Relaxed structures from a DFT study of CH3C(CH2)NH2 adsorbed on Co(0001)

They can include metastable forms and reference structures, such as a clean host or a free molecule. Learned potentials proposed many of the starting structures, and made any amorphous part.

A slab (C3Co64H7N, net moment 103.1 μB), relaxed in rev-vdW-DF2 with the first 32 atoms held:
75
Lattice="9.913 0 0 -4.9565 8.5849 0 0 0 22.5" pbc="T T F"
Co 0 1.431 6
Co 2.478 1.431 6
Co 4.957 1.431 6
Co 7.435 1.431 6
Co -1.239 3.577 6
Co 1.239 3.577 6
Co 3.717 3.577 6
Co 6.196 3.577 6
Co -2.478 5.723 6
Co 0 5.723 6
Co 2.478 5.723 6
Co 4.957 5.723 6
Co -3.717 7.87 6
Co -1.239 7.87 6
Co 1.239 7.87 6
Co 3.717 7.87 6
Co 1.239 0.715 8.001
Co 3.717 0.715 8.001
Co 6.196 0.715 8.001
Co 8.674 0.715 8.001
Co 0 2.862 8.001
Co 2.478 2.862 8.001
Co 4.957 2.862 8.001
Co 7.435 2.862 8.001
Co -1.239 5.008 8.001
Co 1.239 5.008 8.001
Co 3.717 5.008 8.001
Co 6.196 5.008 8.001
Co -2.478 7.154 8.001
Co 0 7.154 8.001
Co 2.478 7.154 8.001
Co 4.957 7.154 8.001
Co -0.011 1.413 10.044
Co 2.484 1.43 10.035
Co 4.966 1.428 10.037
Co -1.246 3.566 10.039
Co 1.25 3.577 10.03
Co 3.726 3.577 10.037
Co 6.215 3.566 10.049
Co -2.472 5.721 10.031
Co 0.01 5.716 10.025
Co 2.488 5.728 10.047
Co 4.963 5.716 10.033
Co -3.708 7.866 10.027
Co -1.232 7.869 10.03
Co 1.251 7.866 10.039
Co 3.722 7.875 10.04
Co 7.445 1.436 10.083
Co 0.041 2.866 11.939
Co 1.249 0.711 11.967
Co 3.707 0.711 11.975
Co 6.155 0.681 11.996
Co 2.489 2.862 11.982
Co 4.948 2.864 11.965
Co -1.225 5.02 11.955
Co 1.244 5.01 11.977
Co 3.729 5.006 11.982
Co 6.196 5.022 11.972
Co -0.022 7.128 11.956
Co 4.984 7.146 11.96
Co -2.474 7.154 11.975
Co 2.497 7.15 12.002
Co 8.685 0.725 12.11
Co 7.448 2.906 12.069
C 7.412 0.157 13.673
H 6.327 0.485 13.83
C 8.375 1.193 14.022
N 7.77 2.529 14.068
H 2.596 7.765 14.172
H -1.497 3.225 14.454
H 6.895 2.558 14.61
H 4.947 8.535 14.896
C -0.453 0.945 15.04
H 0.357 1.685 14.951
H 9.043 1.002 16.065

A slab (C3Co64H7N, net moment 103.2 μB), relaxed in rev-vdW-DF2 with the first 32 atoms held:
75
Lattice="9.913 0 0 -4.9565 8.5849 0 0 0 22.5" pbc="T T F"
Co 0 1.431 6
Co 2.478 1.431 6
Co 4.957 1.431 6
Co 7.435 1.431 6
Co -1.239 3.577 6
Co 1.239 3.577 6
Co 3.717 3.577 6
Co 6.196 3.577 6
Co -2.478 5.723 6
Co 0 5.723 6
Co 2.478 5.723 6
Co 4.957 5.723 6
Co -3.717 7.87 6
Co -1.239 7.87 6
Co 1.239 7.87 6
Co 3.717 7.87 6
Co 1.239 0.715 8.001
Co 3.717 0.715 8.001
Co 6.196 0.715 8.001
Co 8.674 0.715 8.001
Co 0 2.862 8.001
Co 2.478 2.862 8.001
Co 4.957 2.862 8.001
Co 7.435 2.862 8.001
Co -1.239 5.008 8.001
Co 1.239 5.008 8.001
Co 3.717 5.008 8.001
Co 6.196 5.008 8.001
Co -2.478 7.154 8.001
Co 0 7.154 8.001
Co 2.478 7.154 8.001
Co 4.957 7.154 8.001
Co 0.008 1.426 10.035
Co 2.486 1.426 10.029
Co 4.962 1.427 10.037
Co 7.444 1.422 10.034
Co -1.231 3.571 10.036
Co 1.246 3.579 10.043
Co 3.728 3.594 10.046
Co 6.205 3.564 10.024
Co -2.465 5.72 10.027
Co 0.012 5.714 10.043
Co 2.488 5.72 10.039
Co -3.725 7.857 10.042
Co -1.233 7.869 10.03
Co 1.248 7.87 10.033
Co 4.949 5.725 10.068
Co 3.731 7.852 10.065
Co 6.227 4.974 11.937
Co 1.248 0.721 11.97
Co 3.722 0.714 11.979
Co 6.198 0.725 11.976
Co 8.678 0.726 11.967
Co 2.491 2.834 11.964
Co 0.007 2.856 11.976
Co 4.968 2.855 11.965
Co 7.448 2.853 11.978
Co -1.228 4.999 11.98
Co 1.249 4.988 12.007
Co -2.452 7.146 11.961
Co -0.025 7.161 11.961
Co 2.443 7.175 11.988
Co 3.726 4.995 12.113
Co 5.005 7.16 12.072
C 2.601 5.829 13.681
H 2.356 6.933 13.835
C 3.973 5.492 14.027
N 4.851 6.667 14.068
H 1.815 5.223 14.17
H 5.777 6.432 14.44
H 4.462 7.444 14.62
H 3.622 3.556 14.908
H 5.325 4.056 14.925
C 4.291 4.418 15.037
H 4.168 4.812 16.065

A slab (C3Co64H7N, net moment 103.2 μB), relaxed in rev-vdW-DF2 with the first 32 atoms held:
75
Lattice="9.913 0 0 -4.9565 8.5849 0 0 0 22.5" pbc="T T F"
Co 0 1.431 6
Co 2.478 1.431 6
Co 4.957 1.431 6
Co 7.435 1.431 6
Co -1.239 3.577 6
Co 1.239 3.577 6
Co 3.717 3.577 6
Co 6.196 3.577 6
Co -2.478 5.723 6
Co 0 5.723 6
Co 2.478 5.723 6
Co 4.957 5.723 6
Co -3.717 7.87 6
Co -1.239 7.87 6
Co 1.239 7.87 6
Co 3.717 7.87 6
Co 1.239 0.715 8.001
Co 3.717 0.715 8.001
Co 6.196 0.715 8.001
Co 8.674 0.715 8.001
Co 0 2.862 8.001
Co 2.478 2.862 8.001
Co 4.957 2.862 8.001
Co 7.435 2.862 8.001
Co -1.239 5.008 8.001
Co 1.239 5.008 8.001
Co 3.717 5.008 8.001
Co 6.196 5.008 8.001
Co -2.478 7.154 8.001
Co 0 7.154 8.001
Co 2.478 7.154 8.001
Co 4.957 7.154 8.001
Co 0.009 1.418 10.024
Co 2.486 1.425 10.036
Co 4.964 1.433 10.043
Co 7.445 1.448 10.046
Co 1.252 3.574 10.028
Co 3.73 3.567 10.043
Co 6.205 3.574 10.039
Co -0.007 5.711 10.042
Co 2.484 5.723 10.03
Co 4.965 5.724 10.032
Co -3.709 7.861 10.034
Co -1.231 7.864 10.035
Co 1.247 7.865 10.029
Co 3.723 7.866 10.037
Co -1.247 3.579 10.069
Co -2.465 5.706 10.064
Co 0.031 2.828 11.937
Co 1.252 0.707 11.978
Co 3.724 0.71 11.976
Co 6.209 0.688 11.964
Co 8.685 0.709 11.965
Co 4.966 2.842 12.007
Co 2.49 2.853 11.98
Co 1.265 5 11.961
Co 3.692 5.015 11.961
Co 6.159 5.029 11.988
Co -2.474 7.165 11.967
Co 0.008 7.16 11.97
Co 2.483 7.153 11.979
Co 4.958 7.164 11.976
Co 7.443 2.849 12.113
Co -1.191 5.014 12.072
C 6.318 3.685 13.68
H 6.068 4.787 13.836
C 7.692 3.349 14.026
N -1.347 4.526 14.069
H 5.535 3.075 14.169
H -0.421 4.296 14.446
H -1.741 5.303 14.615
H 7.343 1.412 14.902
H -0.869 1.916 14.927
C 8.009 2.275 15.036
H 7.881 2.667 16.064

A slab (C3Co64H7N, net moment 103 μB), relaxed in rev-vdW-DF2 with the first 32 atoms held:
75
Lattice="9.913 0 0 -4.9565 8.5849 0 0 0 22.5" pbc="T T F"
Co 0 1.431 6
Co 2.478 1.431 6
Co 4.957 1.431 6
Co 7.435 1.431 6
Co -1.239 3.577 6
Co 1.239 3.577 6
Co 3.717 3.577 6
Co 6.196 3.577 6
Co -2.478 5.723 6
Co 0 5.723 6
Co 2.478 5.723 6
Co 4.957 5.723 6
Co -3.717 7.87 6
Co -1.239 7.87 6
Co 1.239 7.87 6
Co 3.717 7.87 6
Co 1.239 0.715 8.001
Co 3.717 0.715 8.001
Co 6.196 0.715 8.001
Co 8.674 0.715 8.001
Co 0 2.862 8.001
Co 2.478 2.862 8.001
Co 4.957 2.862 8.001
Co 7.435 2.862 8.001
Co -1.239 5.008 8.001
Co 1.239 5.008 8.001
Co 3.717 5.008 8.001
Co 6.196 5.008 8.001
Co -2.478 7.154 8.001
Co 0 7.154 8.001
Co 2.478 7.154 8.001
Co 4.957 7.154 8.001
Co 0.009 1.429 10.034
Co 2.485 1.42 10.03
Co 4.958 1.425 10.025
Co 7.444 1.425 10.03
Co -1.234 3.572 10.027
Co 1.243 3.597 10.044
Co 3.726 3.587 10.037
Co 6.205 3.572 10.03
Co -2.473 5.722 10.031
Co 0.016 5.716 10.039
Co 4.951 5.71 10.046
Co -3.71 7.863 10.035
Co -1.23 7.859 10.048
Co 1.242 7.861 10.04
Co 3.721 7.863 10.036
Co 2.491 5.712 10.084
Co 2.473 2.823 11.936
Co 1.239 0.705 11.98
Co 3.724 0.709 11.977
Co 6.193 0.749 11.956
Co 8.683 0.728 11.974
Co 4.97 2.842 11.957
Co 0.001 2.858 11.967
Co 7.442 2.858 11.975
Co -1.251 4.989 11.958
Co 6.215 4.999 11.97
Co -2.479 7.146 11.981
Co -0.007 7.14 12.002
Co 2.475 7.208 11.997
Co 4.97 7.158 11.962
Co 1.253 4.997 12.11
Co 3.755 4.972 12.07
C 1.401 6.385 13.676
H 2.227 7.157 13.839
C 1.806 5.03 14.025
N 3.265 4.878 14.068
H 0.48 6.754 14.166
H 3.541 3.969 14.452
H 3.732 5.619 14.608
H -0.037 4.339 14.902
H 1.274 3.145 14.951
C 1.046 4.218 15.044
H 1.309 4.545 16.07

A slab (C3Co64H7N, net moment 103.2 μB), relaxed in rev-vdW-DF2 with the first 32 atoms held:
75
Lattice="9.913 0 0 -4.9565 8.5849 0 0 0 22.5" pbc="T T F"
Co 0 1.431 6
Co 2.478 1.431 6
Co 4.957 1.431 6
Co 7.435 1.431 6
Co -1.239 3.577 6
Co 1.239 3.577 6
Co 3.717 3.577 6
Co 6.196 3.577 6
Co -2.478 5.723 6
Co 0 5.723 6
Co 2.478 5.723 6
Co 4.957 5.723 6
Co -3.717 7.87 6
Co -1.239 7.87 6
Co 1.239 7.87 6
Co 3.717 7.87 6
Co 1.239 0.715 8.001
Co 3.717 0.715 8.001
Co 6.196 0.715 8.001
Co 8.674 0.715 8.001
Co 0 2.862 8.001
Co 2.478 2.862 8.001
Co 4.957 2.862 8.001
Co 7.435 2.862 8.001
Co -1.239 5.008 8.001
Co 1.239 5.008 8.001
Co 3.717 5.008 8.001
Co 6.196 5.008 8.001
Co -2.478 7.154 8.001
Co 0 7.154 8.001
Co 2.478 7.154 8.001
Co 4.957 7.154 8.001
Co 2.471 1.419 10.042
Co 4.962 1.43 10.029
Co 7.444 1.431 10.032
Co -1.23 3.568 10.033
Co 1.248 3.572 10.034
Co 3.726 3.572 10.029
Co 6.201 3.574 10.036
Co -2.469 5.71 10.024
Co 0.008 5.717 10.036
Co 2.485 5.725 10.043
Co 4.967 5.74 10.046
Co -1.226 7.866 10.027
Co 1.251 7.86 10.043
Co 3.727 7.866 10.039
Co 0.014 1.413 10.064
Co -3.725 7.872 10.069
Co -2.447 7.121 11.937
Co 3.743 0.708 11.961
Co 6.171 0.722 11.961
Co 8.638 0.737 11.988
Co 0.004 2.872 11.967
Co 2.487 2.868 11.97
Co 4.961 2.86 11.979
Co 7.437 2.871 11.976
Co -1.226 4.999 11.978
Co 1.246 5.002 11.976
Co 3.73 4.98 11.963
Co 6.207 5.001 11.965
Co 0.012 7.145 11.98
Co 2.489 7.134 12.007
Co 1.287 0.722 12.072
Co 4.965 7.141 12.113
C 3.841 7.975 13.681
H 8.55 0.493 13.836
C 5.215 7.639 14.026
N 1.132 0.231 14.068
H 3.057 7.367 14.17
H 2.058 0.001 14.444
H 0.739 1.007 14.619
H 4.869 5.702 14.902
H -3.344 6.208 14.926
C 5.534 6.566 15.036
H 5.406 6.958 16.064
